Relaxed structures from a DFT study of P2 adsorbed on Ir(211)

They can include metastable forms and reference structures, such as a clean host or a free molecule. Learned potentials proposed many of the starting structures, and made any amorphous part.

A slab (Ir72P2), relaxed in rev-vdW-DF2 with the first 36 atoms held:
74
Lattice="10.5678 0 0 -2.1136 10.3543 0 0 0 22.5" pbc="T T F"
Ir 9.511 0.863 6
Ir 7.397 2.589 6
Ir 5.284 4.314 6
Ir 3.17 6.04 6
Ir 1.057 7.766 6
Ir -1.057 9.492 6
Ir 3.523 0 6.788
Ir 1.409 1.726 6.788
Ir -0.705 3.451 6.788
Ir 7.75 5.177 6.788
Ir 5.636 6.903 6.788
Ir 3.523 8.629 6.788
Ir 5.988 0.863 7.575
Ir 3.875 2.589 7.575
Ir 1.761 4.314 7.575
Ir -0.352 6.04 7.575
Ir 8.102 7.766 7.575
Ir 5.988 9.492 7.575
Ir 0 0 8.363
Ir 8.454 1.726 8.363
Ir 6.341 3.451 8.363
Ir 4.227 5.177 8.363
Ir 2.114 6.903 8.363
Ir 0 8.629 8.363
Ir 2.466 0.863 9.151
Ir 0.352 2.589 9.151
Ir 8.806 4.314 9.151
Ir 6.693 6.04 9.151
Ir 4.579 7.766 9.151
Ir 2.466 9.492 9.151
Ir 7.045 0 9.938
Ir 4.932 1.726 9.938
Ir 2.818 3.451 9.938
Ir 0.705 5.177 9.938
Ir -1.409 6.903 9.938
Ir 7.045 8.629 9.938
Ir 9.494 0.847 10.712
Ir 7.392 2.582 10.703
Ir 5.272 4.295 10.712
Ir 3.162 6.02 10.702
Ir 1.042 7.748 10.727
Ir -1.074 9.48 10.702
Ir 1.39 1.707 11.452
Ir 9.847 3.426 11.46
Ir 7.728 5.156 11.46
Ir 5.622 6.881 11.452
Ir 3.493 8.601 11.472
Ir 1.388 10.32 11.472
Ir 6.003 0.881 12.247
Ir 3.878 2.595 12.254
Ir 1.765 4.335 12.251
Ir -0.361 6.03 12.267
Ir 8.122 7.774 12.251
Ir 5.995 9.495 12.254
Ir 0.004 0.006 13.124
Ir 8.456 1.724 13.142
Ir 6.338 3.453 13.142
Ir 4.232 5.182 13.124
Ir 2.14 6.863 13.207
Ir -0.044 8.647 13.207
Ir 2.442 0.902 13.788
Ir 0.336 2.559 13.779
Ir 8.768 4.268 13.768
Ir 6.668 6.018 13.779
Ir 4.622 7.75 13.788
Ir 2.516 9.553 13.88
Ir 4.878 1.713 14.502
Ir 2.761 3.396 14.497
Ir 7.002 8.561 14.497
Ir 4.93 10.299 14.502
Ir 0.637 5.055 14.58
Ir 9.053 6.813 14.58
P 1.256 8.01 15.024
P 0.025 6.501 16.264

A slab (Ir72P2), relaxed in rev-vdW-DF2 with the first 36 atoms held:
74
Lattice="10.5678 0 0 -2.1136 10.3543 0 0 0 22.5" pbc="T T F"
Ir 9.511 0.863 6
Ir 7.397 2.589 6
Ir 5.284 4.314 6
Ir 3.17 6.04 6
Ir 1.057 7.766 6
Ir -1.057 9.492 6
Ir 3.523 0 6.788
Ir 1.409 1.726 6.788
Ir -0.705 3.451 6.788
Ir 7.75 5.177 6.788
Ir 5.636 6.903 6.788
Ir 3.523 8.629 6.788
Ir 5.988 0.863 7.575
Ir 3.875 2.589 7.575
Ir 1.761 4.314 7.575
Ir -0.352 6.04 7.575
Ir 8.102 7.766 7.575
Ir 5.988 9.492 7.575
Ir 0 0 8.363
Ir 8.454 1.726 8.363
Ir 6.341 3.451 8.363
Ir 4.227 5.177 8.363
Ir 2.114 6.903 8.363
Ir 0 8.629 8.363
Ir 2.466 0.863 9.151
Ir 0.352 2.589 9.151
Ir 8.806 4.314 9.151
Ir 6.693 6.04 9.151
Ir 4.579 7.766 9.151
Ir 2.466 9.492 9.151
Ir 7.045 0 9.938
Ir 4.932 1.726 9.938
Ir 2.818 3.451 9.938
Ir 0.705 5.177 9.938
Ir -1.409 6.903 9.938
Ir 7.045 8.629 9.938
Ir 9.5 0.843 10.708
Ir 7.385 2.574 10.72
Ir 5.274 4.296 10.722
Ir 3.155 6.023 10.714
Ir 1.047 7.752 10.711
Ir -1.065 9.479 10.705
Ir 9.844 3.424 11.445
Ir 1.392 1.697 11.46
Ir 7.728 5.154 11.467
Ir 5.61 6.862 11.467
Ir 3.503 8.61 11.45
Ir 1.386 10.326 11.462
Ir 3.877 2.587 12.242
Ir -0.352 6.04 12.248
Ir 8.117 7.777 12.239
Ir 5.989 9.501 12.243
Ir 5.982 0.873 12.263
Ir 1.772 4.311 12.251
Ir 8.451 1.7 13.113
Ir 2.117 6.886 13.14
Ir -2.111 10.352 13.145
Ir 6.358 3.446 13.233
Ir 4.239 5.197 13.217
Ir -0.002 8.618 13.154
Ir 2.432 0.823 13.776
Ir 0.295 2.545 13.77
Ir 4.565 7.781 13.785
Ir 2.443 9.418 13.77
Ir 8.887 4.287 13.859
Ir 6.702 6.157 13.855
Ir 4.853 1.592 14.534
Ir 2.687 3.356 14.533
Ir 0.693 5.107 14.496
Ir -1.396 6.892 14.505
Ir 6.993 8.65 14.503
Ir 4.856 10.285 14.498
P 4.842 3.833 15.173
P 7.171 4.522 15.39

A slab (Ir72P2), relaxed in rev-vdW-DF2 with the first 36 atoms held:
74
Lattice="10.5678 0 0 -2.1136 10.3543 0 0 0 22.5" pbc="T T F"
Ir 9.511 0.863 6
Ir 7.397 2.589 6
Ir 5.284 4.314 6
Ir 3.17 6.04 6
Ir 1.057 7.766 6
Ir -1.057 9.492 6
Ir 3.523 0 6.788
Ir 1.409 1.726 6.788
Ir -0.705 3.451 6.788
Ir 7.75 5.177 6.788
Ir 5.636 6.903 6.788
Ir 3.523 8.629 6.788
Ir 5.988 0.863 7.575
Ir 3.875 2.589 7.575
Ir 1.761 4.314 7.575
Ir -0.352 6.04 7.575
Ir 8.102 7.766 7.575
Ir 5.988 9.492 7.575
Ir 0 0 8.363
Ir 8.454 1.726 8.363
Ir 6.341 3.451 8.363
Ir 4.227 5.177 8.363
Ir 2.114 6.903 8.363
Ir 0 8.629 8.363
Ir 2.466 0.863 9.151
Ir 0.352 2.589 9.151
Ir 8.806 4.314 9.151
Ir 6.693 6.04 9.151
Ir 4.579 7.766 9.151
Ir 2.466 9.492 9.151
Ir 7.045 0 9.938
Ir 4.932 1.726 9.938
Ir 2.818 3.451 9.938
Ir 0.705 5.177 9.938
Ir -1.409 6.903 9.938
Ir 7.045 8.629 9.938
Ir 9.492 0.85 10.699
Ir 7.37 2.58 10.693
Ir 5.262 4.295 10.716
Ir 3.156 6.015 10.716
Ir 1.054 7.737 10.693
Ir -1.065 9.47 10.699
Ir 1.376 1.686 11.476
Ir 9.836 3.422 11.463
Ir 7.727 5.16 11.459
Ir 5.616 6.878 11.469
Ir 3.51 8.603 11.459
Ir 1.386 10.322 11.463
Ir 8.095 7.774 12.248
Ir 5.998 9.486 12.248
Ir 5.995 0.868 12.257
Ir 3.875 2.587 12.261
Ir 1.76 4.314 12.261
Ir -0.349 6.048 12.257
Ir 8.451 1.752 13.124
Ir 6.349 3.462 13.132
Ir 4.233 5.185 13.144
Ir 2.122 6.913 13.132
Ir 0.027 8.631 13.124
Ir 0.029 0.036 13.179
Ir 2.508 0.884 13.831
Ir 0.365 2.634 13.831
Ir 8.79 4.304 13.779
Ir 6.682 6.02 13.787
Ir 4.562 7.751 13.787
Ir 2.459 9.473 13.779
Ir 4.907 1.663 14.505
Ir 2.786 3.413 14.508
Ir 0.647 5.141 14.505
Ir 9.119 6.821 14.519
Ir 4.86 10.299 14.519
Ir 7.038 8.62 14.577
P 9.124 0.681 15.118
P -1.158 9.076 15.118
